Relaxed surfaces of Ba2TiNb2WO12 (P1)

Miller indices refer to the conventional cell with roughly a = 3.9 Å, b = 6.1 Å, c = 10.3 Å, alpha = 90.0°, beta = 90.0°, gamma = 90.0°. A slab's termination, or an adsorbate's site, needn't be the most stable one. Unless it was free, the lattice is the bulk crystal's, which may come from another functional.

A (01-1) slab (8 Ba, 8 Nb, 48 O, 4 Ti and 4 W atoms), relaxed in r2SCAN+rVV10 with the first 28 atoms held:
72
Lattice="7.8721 0 0 0.0759 11.8743 0 0 0 26.2392" pbc="T T F"
O 2.051 5.311 11.341
O 5.987 5.311 11.341
O 2.028 1.32 11.371
O 5.964 1.32 11.371
Ti 1.852 3.347 11.492
Ti 5.788 3.347 11.492
O 2.067 7.84 11.69
O 6.003 7.84 11.69
O 0.108 3.373 11.796
O 4.044 3.373 11.796
O 2.074 10.522 12.678
O 6.01 10.522 12.678
Ba 0.055 0.757 13.134
Ba 3.991 0.757 13.134
Ba 0.113 6.584 13.105
Ba 4.049 6.584 13.105
O 2.063 2.76 13.644
O 5.999 2.76 13.644
O 2.071 5.348 14.476
O 6.007 5.348 14.476
O 0.129 9.963 14.454
O 4.065 9.963 14.454
O 2.076 8.014 14.732
O 6.012 8.014 14.732
Nb 2.209 9.943 14.697
Nb 6.145 9.943 14.697
O 1.987 0.124 14.869
O 5.923 0.124 14.869
Ba 7.888 4.108 8.339
Ba 7.927 9.815 8.27
O 2.098 5.671 8.45
O 5.911 5.718 8.447
O 7.804 1.189 8.798
O 3.977 1.1 9.047
O 1.945 8.332 9.25
O 6.078 8.374 9.259
Nb 5.989 1.111 9.542
O 1.923 11.113 9.515
Nb 2.151 1.095 9.556
O 1.895 3.032 9.595
O 5.91 3.069 9.61
O 6.065 11.083 9.586
W 2.266 6.609 9.924
W 6.131 6.625 9.941
O 0.085 6.504 10.007
O 4.051 6.715 10.108
O 0.089 9.727 10.855
O 3.991 9.795 10.868
Nb 1.99 9.599 11.056
Nb 5.849 9.621 11.052
W 2.273 3.688 15.225
W 6.272 3.668 15.22
O 0.182 3.592 15.285
O 4.066 3.608 15.252
O 0.109 6.63 16.046
O 4.041 6.756 16.009
Nb 5.976 6.652 16.334
O 5.985 2.244 16.432
Nb 2.02 6.661 16.366
O 2.22 2.174 16.542
Ti 1.752 0.355 16.626
O 6.076 10.214 16.57
O 2.25 10.335 16.608
Ti 6.012 0.31 16.699
O 2.215 4.767 16.912
O 5.917 4.758 16.885
O 0.052 0.366 17.131
O 4.495 0.366 17.679
O 5.928 7.508 17.895
O 2.174 7.593 17.868
Ba 4.175 3.16 17.967
Ba 4.141 9.289 18.028

A (01-1) slab (4 Ba, 4 Nb, 24 O, 2 Ti and 2 W atoms), relaxed in r2SCAN+rVV10 with the first 12 atoms held:
36
Lattice="3.936 0 0 0.0759 11.8743 0 0 0 25.3283" pbc="T T F"
O 0.105 9.631 10.519
O 3.923 0.831 11.265
Nb 1.853 0.782 11.455
O 2.013 4.32 11.799
O 2.036 8.311 11.768
Ti 1.837 6.347 11.919
O 2.052 10.84 12.118
O 0.093 6.372 12.223
O 1.983 1.647 13.105
Ba 0.098 9.584 13.532
Ba 0.04 3.757 13.561
O 2.049 5.76 14.072
O 1.999 4.693 8.054
Ba 3.966 6.588 8.546
Ba 3.919 1.057 8.683
O 2.051 8.622 8.912
O 2.032 11.328 9.599
O 0.024 3.862 9.743
Nb 2.012 4.075 9.838
O 1.968 2.041 9.855
O 1.971 6.13 10.088
W 2.245 9.586 10.404
O 0.036 0.87 14.806
O 2.04 8.362 14.93
O 2.042 10.831 15.087
Nb 2.138 0.925 15.177
O 1.902 2.939 15.29
O 0.133 6.577 15.705
W 2.294 6.44 15.765
Nb 1.988 9.436 16.509
O 2.114 5.031 16.821
O 0.085 9.756 16.788
O 2.097 1.133 17.003
Ti 1.831 3.071 17.119
O 2.068 7.734 17.267
O 0.151 3.141 17.526

A (001) slab (4 Ba, 4 Nb, 24 O, 2 Ti and 2 W atoms), relaxed in r2SCAN+rVV10 with the first 16 atoms held:
36
Lattice="7.1742 0 0 -2.8715 6.5921 0 0 0 26.088" pbc="T T F"
O 6.33 0.548 11.337
O 1.307 3.844 11.337
Ti 0.144 2.521 11.51
Ti 2.296 5.817 11.51
O -1.155 3.225 12.616
O 0.997 6.521 12.616
Ba 3.401 2.541 12.934
Ba -1.622 5.837 12.934
O 0.808 1.877 13.327
O 2.96 5.173 13.327
Nb -0.5 2.622 14.483
Nb 1.652 5.918 14.483
O 5.475 1.189 14.587
O 0.452 4.486 14.587
O 2.89 0.554 14.99
O 5.041 3.85 14.99
O 2.28 1.152 7.985
O 4.169 3.989 7.982
Ba 1.5 3.731 8.597
O -1.117 5.405 9.385
W 2.647 0.392 9.517
W 4.821 3.648 9.566
O -0.673 2.848 9.715
O 1.415 6.127 9.703
O 3.884 2.129 9.884
O 1.687 1.179 10.817
O 3.928 4.585 10.816
O 2.805 2.978 16.098
O 0.194 2.297 16.219
O 2.385 5.634 16.221
Nb 1.95 1.262 16.453
Nb 4.077 4.509 16.459
O -2.234 6.288 16.528
Ba 5.378 1.275 17.641
O 2.817 0.938 17.967
O 4.682 3.789 17.962

A (010) slab (4 Ba, 4 Nb, 24 O, 2 Ti and 2 W atoms), relaxed in r2SCAN+rVV10 with the first 15 atoms held:
36
Lattice="3.936 0 0 0.0907 10.2883 0 0 0 27.1753" pbc="T T F"
O 0.038 3.6 11.554
Nb 2.119 3.706 11.774
Ba 0.022 0.003 12.1
Ti 1.852 6.683 12.346
O 0.108 6.859 12.595
O 1.985 2.059 12.78
O 2.028 4.873 13.268
O 2.071 9.919 13.908
O 2.063 7.266 14.499
O 3.938 1.594 14.572
Nb 1.868 1.648 14.761
Ba 0.055 5.28 15.073
W 2.279 8.8 15.409
O 0.135 8.853 15.485
O 1.998 3.229 15.747
O 2.076 9.957 7.923
O 0.019 1.755 8.301
O 2.081 7.111 8.506
Nb 1.866 1.519 8.777
Ba 0.061 5.231 9.249
W 2.236 8.686 9.284
O 0.106 8.805 9.398
O 2.017 3.238 9.612
O 1.931 0.531 10.287
O 1.989 5.561 10.852
O 2.039 8.304 11.119
O 1.998 0.43 16.224
O 1.947 5.65 16.811
O 2.077 8.426 17.198
O 0.038 3.647 17.529
Nb 2.083 3.697 17.903
Ba 0.047 0.374 18.02
Ti 1.867 6.647 18.292
O 2.004 1.987 18.627
O 0.151 7.053 18.6
O 2.044 4.987 19.241
